Relaxed surfaces of TaHfAs2 (P-6m2)

Miller indices refer to the conventional cell with roughly a = 3.5 Å, c = 7.0 Å. A slab's termination, or an adsorbate's site, needn't be the most stable one. Unless it was free, the lattice is the bulk crystal's, which may come from another functional.

A (10-11) slab (8 As, 4 Hf and 4 Ta atoms, net moment 0.7 μB), relaxed in r2SCAN+rVV10 with the first 8 atoms held:
16
Lattice="3.4973 0 0 1.7486 7.5965 0 0 0 24.9219" pbc="T T F"
Ta 3.497 6.389 10.278
As 1.749 4.461 10.54
Hf 1.749 1.987 11.666
As 1.749 7.512 11.867
Ta 1.749 5.181 13.055
As 3.497 3.253 13.318
Hf 3.497 0.779 14.444
As 3.497 6.304 14.644
As 3.497 5.494 7.489
Ta 1.749 7.203 8.271
As 1.749 1.397 8.795
Hf 3.497 3.305 8.952
Ta 3.497 4.013 15.835
As 1.749 2.034 16.259
Hf 3.497 7.088 17.029
As 1.749 5.17 17.48

A (10-12) slab (10 As, 5 Hf and 5 Ta atoms, net moment 0.8 μB), relaxed in r2SCAN+rVV10 with the first 4 atoms held:
20
Lattice="3.4973 0 0 0 9.2318 0 0 0 24.5745" pbc="T T F"
As 1.749 5.85 12.071
As 0 1.352 12.174
Ta 1.749 3.27 12.503
Hf 0 7.886 12.503
As 1.749 0.538 7.42
As 0 5.263 7.479
Hf 0 2.474 8.034
Ta 1.749 7.081 8.1
As 0 7.846 9.812
As 1.749 3.341 9.884
Hf 1.749 0.654 10.2
Ta 0 5.284 10.178
As 0 3.966 14.279
As 1.749 8.707 14.336
Ta 0 1.395 14.905
Hf 1.749 6.023 14.885
Hf 0 4.08 16.802
Ta 1.749 8.694 16.761
As 1.749 2.02 16.882
As 0 6.785 17.016

A (11-20) slab (12 As, 6 Hf and 6 Ta atoms), relaxed in r2SCAN+rVV10:
24
Lattice="6.0575 0 0 0 6.9666 0 0 0 23.7432" pbc="T T F"
As 2.116 1.745 7.238
As 2.116 5.222 7.238
Hf 0.212 3.483 7.793
Ta 0.464 0 8.044
As 4.91 1.681 9.204
Hf 2.849 3.483 9.245
As 4.91 5.286 9.204
Ta 2.866 0 9.291
Ta 6.006 0 10.986
Hf 5.997 3.483 10.952
As 1.953 1.686 11.051
As 1.953 5.281 11.051
As 4.981 1.686 12.692
As 4.981 5.281 12.692
Ta 2.977 0 12.758
Hf 2.968 3.483 12.791
Ta 5.895 0 14.452
As 1.882 1.681 14.539
Hf 5.878 3.483 14.498
As 1.882 5.286 14.539
Ta 3.492 0 15.699
Hf 3.24 3.483 15.95
As 5.145 1.745 16.505
As 5.145 5.222 16.505

A (20-21) slab (16 As, 8 Hf and 8 Ta atoms, net moment 1.5 μB), relaxed in r2SCAN+rVV10 with the first 12 atoms held:
32
Lattice="3.4973 0 0 1.7486 14.2586 0 0 0 26.7318" pbc="T T F"
Ta 1.749 6.164 11.2
As 3.497 4.324 11.833
Hf 1.749 9.568 11.939
As 3.497 7.575 12.539
Ta 1.749 12.972 12.679
As 3.497 11.132 13.313
Hf 3.497 2.117 13.419
As 1.749 0.124 14.019
Ta 3.497 5.521 14.159
As 1.749 3.681 14.792
Hf 3.497 8.925 14.899
As 1.749 6.932 15.499
As 1.749 4.756 7.369
Hf 3.497 2.796 7.571
As 1.749 0.919 8.013
Ta 3.497 5.613 9.119
As 1.749 7.793 9.147
Hf 3.497 9.809 9.39
Ta 3.497 13.567 9.981
As 1.749 11.712 10.138
Hf 1.749 2.809 10.262
As 3.497 0.814 11.113
Ta 3.497 12.359 15.672
As 1.749 10.446 16.162
Hf 1.749 1.533 16.459
Ta 1.749 4.908 17.095
As 1.749 13.766 17.155
As 3.497 3.072 17.774
Hf 1.749 8.25 17.899
Ta 1.749 11.532 18.34
As 3.497 6.321 18.474
As 3.497 10.003 19.294

A (20-23) slab (18 As, 9 Hf and 9 Ta atoms, net moment 0.6 μB), relaxed in r2SCAN+rVV10 with the first 12 atoms held:
36
Lattice="3.4973 0 0 1.7486 16.6341 0 0 0 25.8451" pbc="T T F"
As 1.749 9.726 11.305
Ta 3.497 11.671 11.368
As 3.497 5.023 11.854
Hf 1.749 7.099 12.003
As 1.749 0.582 12.574
Ta 3.497 2.527 12.637
As 1.749 12.513 13.123
Hf 3.497 14.589 13.271
As 3.497 8.072 13.842
Ta 1.749 10.016 13.905
As 1.749 3.368 14.391
Hf 3.497 5.444 14.54
As 1.749 3.467 7.335
Ta 3.497 5.218 8.039
As 1.749 15.643 7.987
Hf 1.749 0.944 8.369
As 3.497 11.329 8.655
Ta 1.749 13.185 9.038
As 1.749 6.785 9.144
Hf 3.497 8.772 9.567
Ta 1.749 4.12 10.024
As 3.497 2.133 10.064
As 3.497 14.139 10.64
Hf 1.749 16.184 10.769
As 1.749 15.627 14.982
Ta 1.749 0.938 15.302
As 3.497 10.96 15.553
Hf 1.749 13.059 15.864
Ta 3.497 8.499 16.412
As 1.749 6.484 16.532
Hf 1.749 3.89 16.856
As 3.497 1.827 17.172
Ta 1.749 15.909 17.398
As 3.497 14.041 17.891
Hf 3.497 11.298 18.065
As 1.749 9.355 18.238

A (10-10) slab (8 As, 4 Hf and 4 Ta atoms, net moment 1.9 μB), relaxed in r2SCAN+rVV10 with the first 8 atoms held:
16
Lattice="3.4973 0 0 0 6.9666 0 0 0 25.0958" pbc="T T F"
Ta 1.749 0 10.529
Hf 1.749 3.483 10.529
As 0 1.664 11.538
As 0 5.303 11.538
Ta 0 0 13.557
Hf 0 3.483 13.557
As 1.749 1.664 14.567
As 1.749 5.303 14.567
Hf 0 3.483 7.687
Ta 0 0 7.896
As 1.749 1.723 8.478
As 1.749 5.244 8.478
Ta 1.749 0 16.547
Hf 1.749 3.483 16.7
As 0 1.642 17.586
As 0 5.324 17.586

A (21-30) slab (20 As, 10 Hf and 10 Ta atoms, net moment 0.9 μB), relaxed in r2SCAN+rVV10 with the first 16 atoms held:
40
Lattice="6.9666 0 0 0 9.2529 0 0 0 25.6844" pbc="T T F"
Ta 0 0.661 10.934
Hf 3.483 0.661 10.934
As 1.664 7.931 11.316
As 5.303 7.931 11.316
Ta 0 3.966 12.079
Hf 3.483 3.966 12.079
As 1.664 1.983 12.461
As 5.303 1.983 12.461
Ta 0 7.27 13.224
Hf 3.483 7.27 13.224
As 1.664 5.287 13.605
As 5.303 5.287 13.605
Ta 0 1.322 14.369
Hf 3.483 1.322 14.369
As 1.664 8.592 14.75
As 5.303 8.592 14.75
As 1.743 6.876 7.576
As 5.223 6.876 7.576
Hf 3.483 8.879 7.774
Ta 0 8.628 8.08
As 1.704 1.249 8.783
As 5.262 1.249 8.783
Hf 3.483 3.151 8.997
Ta 0 3.057 9.418
Hf 3.483 6.716 9.749
Ta 0 6.649 9.807
As 1.743 4.738 10.18
As 5.223 4.738 10.18
Ta 0 4.752 15.519
Hf 3.483 4.754 15.558
As 1.662 2.727 15.915
As 5.305 2.727 15.915
Ta 0 7.935 16.619
Hf 3.483 7.928 16.701
As 1.674 5.965 17.117
As 5.293 5.965 17.117
Ta 0 1.353 17.396
Hf 3.483 1.628 17.505
As 1.737 9.136 18.447
As 5.23 9.136 18.447

A (11-21) slab (14 As, 7 Hf and 7 Ta atoms, net moment 0.1 μB), relaxed in r2SCAN+rVV10 with the first 10 atoms held:
28
Lattice="6.0575 0 0 3.0287 7.1827 0 0 0 26.4292" pbc="T T F"
As 2.019 4.292 11.335
Ta 6.057 5.906 11.74
As 5.048 0.336 12.145
Hf 3.029 2.101 12.588
As 5.048 3.866 13.031
Ta 3.029 5.48 13.436
As 5.048 7.093 13.841
Hf 6.057 1.676 14.284
As 2.019 3.441 14.727
Ta 6.057 5.054 15.132
As 2.282 5.073 7.644
Hf 6.309 3.497 7.9
As 5.075 1.32 8.292
Ta 6.579 6.606 8.863
Hf 3.018 2.902 9.279
As 4.95 4.733 9.646
Ta 2.926 6.32 10.034
As 1.966 0.763 10.403
Hf 6.032 2.518 10.852
As 8.049 6.723 15.466
Hf 2.953 1.258 16.041
As 4.978 3.035 16.47
Ta 2.892 4.704 16.805
As 4.96 6.205 17.224
Hf 6.219 0.919 17.509
Ta 6.523 4.38 18.106
As 2.153 2.54 18.376
As 7.772 6.398 18.782

A (11-24) slab (18 As, 9 Hf and 9 Ta atoms), relaxed in r2SCAN+rVV10:
36
Lattice="6.0575 0 0 0 9.872 0 0 0 24.9827" pbc="T T F"
As 2.055 1.374 7.267
As 2.081 6.343 7.409
Hf 3.001 3.785 7.778
Ta 2.777 8.793 7.818
As 5.064 9.622 8.547
As 5.151 4.893 8.718
Hf 6.043 2.258 8.907
Ta 0.093 7.262 8.897
Hf 3.016 1.169 9.953
Ta 3.056 6.111 9.955
As 1.993 3.689 10.112
As 1.992 8.496 10.104
Ta 6.049 4.916 11.215
As 5.05 7.32 11.218
Hf 0 9.854 11.232
As 5.044 2.498 11.343
As 2.022 6.092 12.422
Ta 3.035 3.677 12.491
Hf 3.086 8.613 12.491
As 2.022 1.263 12.56
As 5.044 4.857 13.639
As 5.05 0.035 13.765
Ta 6.049 2.439 13.768
Hf 0 7.373 13.751
As 1.993 3.665 14.87
As 1.992 8.731 14.879
Ta 3.056 1.244 15.028
Hf 3.016 6.186 15.03
Ta 0.093 0.093 16.085
Hf 6.043 5.097 16.076
As 5.151 2.461 16.264
As 5.064 7.604 16.436
Hf 3.001 3.569 17.205
Ta 2.777 8.433 17.165
As 2.081 1.011 17.574
As 2.055 5.98 17.716

A (11-23) slab (32 As, 16 Hf and 16 Ta atoms), relaxed in r2SCAN+rVV10:
64
Lattice="6.0575 0 0 0 17.4417 0 0 0 26.1751" pbc="T T F"
As 4.907 14.924 7.688
As 1.712 6.052 7.87
Ta 0.449 16.867 8.044
As 2.062 1.439 8.165
As 5.172 10.1 8.303
Hf 3.019 3.908 8.42
Hf 6.037 12.583 8.408
Ta 0.088 7.659 9.021
Ta 2.954 16.274 8.984
As 2.082 13.877 9.236
As 5.058 5.298 9.257
Hf 0.003 2.712 9.647
Hf 3.056 11.333 9.728
As 5.013 0.271 9.871
As 2.064 8.941 9.874
Ta 2.938 6.511 10.3
Ta 0.049 15.26 10.284
As 5.01 12.892 10.723
As 1.976 4.17 10.759
Hf 3.007 1.702 10.968
Hf 6.048 10.379 10.97
As 4.999 7.897 11.283
As 2.039 16.651 11.34
Ta 6.047 5.552 11.684
Ta 3.004 14.261 11.677
As 5.039 3.167 12.084
As 2.004 11.883 12.1
Hf 0.012 0.682 12.379
Hf 3.027 9.384 12.388
As 1.999 6.894 12.701
As 5.041 15.62 12.676
Ta 3.031 4.504 13.095
Ta 0.002 13.243 13.08
As 2.012 2.128 13.499
As 5.028 10.854 13.474
Hf 6.056 8.364 13.787
Hf 3.041 17.066 13.796
As 5.032 5.864 14.075
As 2.01 14.58 14.091
Ta 6.033 3.487 14.498
Ta 3.019 12.196 14.491
As 5.068 1.096 14.835
As 1.971 9.851 14.893
Hf 3.019 7.368 15.205
Hf 6.035 16.046 15.207
As 5.005 13.578 15.416
As 1.981 4.856 15.452
Ta 3.078 2.487 15.891
Ta 5.967 11.237 15.876
As 1.984 0.034 16.304
As 5.093 8.806 16.301
Hf 0.028 6.414 16.447
Hf 3.032 15.036 16.528
As 5.111 3.87 16.939
As 2.029 12.449 16.918
Ta 5.982 1.473 17.191
Ta 3.116 10.089 17.155
Hf 3.008 5.165 17.768
Hf 6.047 13.84 17.755
As 2.143 7.648 17.872
As 5.091 16.309 18.01
Ta 3.478 0.881 18.131
As 4.741 11.695 18.305
As 1.878 2.824 18.487

A (20-21) slab (32 As, 16 Hf and 16 Ta atoms, net moment 4.2 μB), relaxed in r2SCAN+rVV10 with the first 24 atoms held:
64
Lattice="3.4973 0 0 0 28.5171 0 0 0 27.4385" pbc="T T F"
As 0 4.324 11.833
As 1.749 18.583 11.833
Hf 1.749 9.568 11.939
Hf 0 23.827 11.939
As 0 7.575 12.539
As 1.749 21.834 12.539
Ta 1.749 12.972 12.679
Ta 0 27.23 12.679
As 0 11.132 13.313
As 1.749 25.39 13.313
Hf 0 2.117 13.419
Hf 1.749 16.376 13.419
As 1.749 0.124 14.019
As 0 14.383 14.019
Ta 0 5.521 14.159
Ta 1.749 19.779 14.159
As 1.749 3.681 14.792
As 0 17.939 14.792
Hf 0 8.925 14.899
Hf 1.749 23.183 14.899
As 1.749 6.932 15.499
As 0 21.191 15.499
Ta 0 12.329 15.639
Ta 1.749 26.587 15.639
As 1.749 27.856 7.389
As 1.749 3.313 7.779
Hf 0 1.247 8.306
As 1.749 6.69 8.431
As 0 18.841 8.805
Ta 1.749 20.721 8.839
Ta 0 4.83 9.123
Hf 1.749 24.527 9.101
As 1.749 10.417 9.283
As 0 22.555 9.367
Hf 0 8.303 9.735
Ta 1.749 27.856 9.883
As 0 26.02 10.379
Hf 1.749 2.751 10.497
Ta 0 11.742 10.731
Hf 0 16.868 10.687
As 1.749 14.919 10.937
As 0 0.827 11.096
Ta 0 20.392 11.098
Ta 1.749 6.157 11.161
As 0 24.702 16.144
As 1.749 10.466 16.258
Hf 0 15.814 16.426
Hf 1.749 1.517 16.451
As 1.749 13.74 16.895
Ta 1.749 4.904 17.087
Ta 0 19.18 17.118
As 0 28.006 17.124
As 0 3.052 17.761
Hf 0 22.535 17.887
Hf 1.749 8.289 17.953
As 1.749 17.311 17.955
Ta 0 25.787 18.325
As 0 6.295 18.452
Ta 1.749 11.716 18.536
As 1.749 20.586 18.451
Hf 1.749 14.922 19.144
As 0 9.933 19.247
As 1.749 24.261 19.297
As 0 13.186 19.984
